Relaxed surfaces of MnAcO3 (Pm-3m)

Miller indices refer to the conventional cell with roughly a = 4.0 Å. A slab's termination, or an adsorbate's site, needn't be the most stable one. Unless it was free, the lattice is the bulk crystal's, which may come from another functional.

A (100) slab (4 Ac, 4 Mn and 12 O atoms, net moment 16 μB), relaxed in RPBE:
20
Lattice="4.0174 0 0 0 8.0348 0 0 0 23.8348" pbc="T T F"
O 0 3.641 7.918
Ac 2.009 2.295 8.224
O 2.009 0.145 9.822
Mn 0 4.111 9.838
O 0 1.915 9.878
O 2.009 3.916 9.98
Mn 0 8.002 9.964
O 0 6.09 10.084
O 0 4.047 11.813
Ac 2.009 6.012 11.772
O 0 0.03 12.022
Ac 2.009 1.994 12.062
O 0 2.072 13.751
Mn 0 3.985 13.871
O 2.009 7.934 13.855
Mn 0 0.093 13.997
O 2.009 4.163 14.012
O 0 5.932 13.956
Ac 2.009 6.312 15.61
O 0 7.658 15.916

A (100) slab with N added as an adsorbate (8 Ac, 8 Mn, 1 N and 24 O atoms, net moment 29 μB), relaxed in RPBE with the first 24 atoms held:
41
Lattice="8.0348 0 0 0 8.0348 0 0 0 23.8348" pbc="T T F"
O 0 3.641 6.668
O 4.017 3.641 6.668
Ac 2.009 2.295 6.974
Ac 6.026 2.295 6.974
O 2.009 0.145 8.572
O 6.026 0.145 8.572
O 0 1.915 8.628
O 4.017 1.915 8.628
Mn 0 4.111 8.588
Mn 4.017 4.111 8.588
O 2.009 3.916 8.73
O 6.026 3.916 8.73
Mn 0 8.002 8.714
Mn 4.017 8.002 8.714
O 0 6.09 8.834
O 4.017 6.09 8.834
Ac 2.009 6.012 10.522
Ac 6.026 6.012 10.522
O 0 4.047 10.563
O 4.017 4.047 10.563
O 0 0.03 10.772
O 4.017 0.03 10.772
Ac 2.009 1.994 10.812
Ac 6.026 1.994 10.812
O 4.017 2.046 12.509
O 0 2.125 12.513
Mn 4.018 3.961 12.585
O 2.01 4.138 12.644
O 6.024 4.138 12.644
O 0 5.925 12.566
O 2.011 7.911 12.593
O 6.024 7.911 12.593
Mn 0 0.055 12.74
O 4.017 5.899 12.699
Mn 4.017 0.06 12.768
Mn 0.001 3.94 12.983
Ac 1.968 6.219 14.354
Ac 6.067 6.218 14.354
N 0 4.162 14.583
O 0 7.633 14.603
O 4.018 7.635 14.62

A (100) slab (8 Ac, 8 Mn and 24 O atoms, net moment 32 μB), relaxed in RPBE with the first 24 atoms held:
40
Lattice="8.0348 0 0 0 8.0348 0 0 0 23.8348" pbc="T T F"
O 0 3.641 6.668
O 4.017 3.641 6.668
Ac 2.009 2.295 6.974
Ac 6.026 2.295 6.974
O 2.009 0.145 8.572
O 6.026 0.145 8.572
O 0 1.915 8.628
O 4.017 1.915 8.628
Mn 0 4.111 8.588
Mn 4.017 4.111 8.588
O 2.009 3.916 8.73
O 6.026 3.916 8.73
Mn 0 8.002 8.714
Mn 4.017 8.002 8.714
O 0 6.09 8.834
O 4.017 6.09 8.834
Ac 2.009 6.012 10.522
Ac 6.026 6.012 10.522
O 0 4.047 10.563
O 4.017 4.047 10.563
O 0 0.03 10.772
O 4.017 0.03 10.772
Ac 2.009 1.994 10.812
Ac 6.026 1.994 10.812
O 0 2.073 12.499
O 4.017 2.073 12.499
Mn 0 3.984 12.621
Mn 4.017 3.984 12.621
O 2.009 7.933 12.604
O 6.026 7.933 12.604
Mn 0 0.095 12.748
Mn 4.017 0.095 12.748
O 0 5.929 12.709
O 4.017 5.929 12.709
O 2.009 4.163 12.765
O 6.026 4.163 12.765
Ac 2.009 6.315 14.361
Ac 6.026 6.315 14.361
O 0 7.662 14.664
O 4.017 7.661 14.664
